Relaxed surfaces of AlBO3 (R-3c)

Miller indices refer to the conventional cell with roughly a = 4.5 Å, c = 13.7 Å. A slab's termination, or an adsorbate's site, needn't be the most stable one. Unless it was free, the lattice is the bulk crystal's, which may come from another functional.

A (10-14) slab (8 Al, 8 B and 24 O atoms), relaxed in r2SCAN+rVV10:
40
Lattice="4.456 0 0 0 6.8798 0 0 0 23.1879" pbc="T T F"
O 0.787 1.329 6.961
O 3.669 4.768 6.961
B 0.063 2.233 7.626
O 3.116 2.247 7.62
O 1.34 5.687 7.62
B 4.393 5.673 7.626
Al 2.145 0.562 7.856
Al 2.311 4.002 7.856
O 0.722 3.166 8.48
O 3.734 6.605 8.48
O 1.526 0.811 9.576
O 2.93 4.251 9.576
B 2.227 1.717 10.344
O 3.602 1.714 10.295
Al 0.027 3.419 10.277
O 0.854 5.153 10.295
B 2.229 5.157 10.344
Al 4.429 6.859 10.277
O 1.545 2.619 11.117
O 2.911 6.059 11.117
O 0.683 0.267 12.071
O 3.773 3.707 12.071
B 0.001 1.169 12.844
B 4.455 4.609 12.844
O 3.082 1.173 12.893
Al 2.255 2.907 12.911
O 1.374 4.612 12.893
Al 2.201 6.347 12.911
O 0.702 2.075 13.612
O 3.754 5.515 13.612
O 2.95 3.16 14.708
O 1.506 6.6 14.708
Al 0.083 2.324 15.332
Al 4.373 5.764 15.332
O 3.568 0.639 15.568
B 2.165 0.653 15.561
O 0.888 4.079 15.568
B 2.291 4.093 15.561
O 1.441 1.558 16.227
O 3.015 4.997 16.227

A (10-14) slab (12 Al, 12 B and 36 O atoms), relaxed in r2SCAN+rVV10 with the first 24 atoms held:
60
Lattice="4.456 0 0 0 6.8798 0 0 0 28.3113" pbc="T T F"
O 1.54 2.612 11.104
O 2.916 6.051 11.104
O 0.688 0.275 12.083
O 3.768 3.714 12.083
B 0 1.166 12.875
O 3.079 1.166 12.875
Al 2.228 2.886 12.875
B 0 4.606 12.875
O 1.377 4.606 12.875
Al 2.228 6.326 12.875
O 0.688 2.058 13.666
O 3.768 5.498 13.666
O 2.916 3.161 14.645
O 1.54 6.601 14.645
B 2.228 0.612 15.436
O 3.605 0.612 15.436
Al 0 2.332 15.436
O 0.851 4.052 15.436
B 2.228 4.052 15.436
Al 0 5.772 15.436
O 1.54 1.504 16.228
O 2.916 4.944 16.228
O 3.768 2.607 17.207
O 0.688 6.047 17.207
O 0.788 1.324 6.96
O 3.668 4.764 6.96
B 0.063 2.228 7.626
O 3.116 2.241 7.615
O 1.34 5.681 7.615
B 4.393 5.668 7.626
Al 2.146 0.554 7.849
Al 2.31 3.994 7.849
O 0.72 3.161 8.479
O 3.736 6.601 8.479
O 1.528 0.803 9.571
O 2.928 4.243 9.571
B 2.228 1.711 10.333
O 3.601 1.714 10.289
Al 0.021 3.422 10.283
O 0.855 5.154 10.289
B 2.228 5.151 10.333
Al 4.435 6.862 10.283
B 0 0.068 17.978
O 3.083 0.065 18.022
Al 2.249 1.796 18.029
B 0 3.508 17.978
O 1.373 3.505 18.022
Al 2.207 5.236 18.029
O 0.7 0.975 18.74
O 3.756 4.415 18.74
O 2.948 2.058 19.832
O 1.508 5.498 19.832
Al 0.082 1.224 20.462
Al 4.374 4.664 20.462
O 0.888 2.977 20.696
B 2.291 2.99 20.686
B 2.165 6.43 20.686
O 3.568 6.417 20.696
O 1.44 0.454 21.352
O 3.016 3.894 21.352
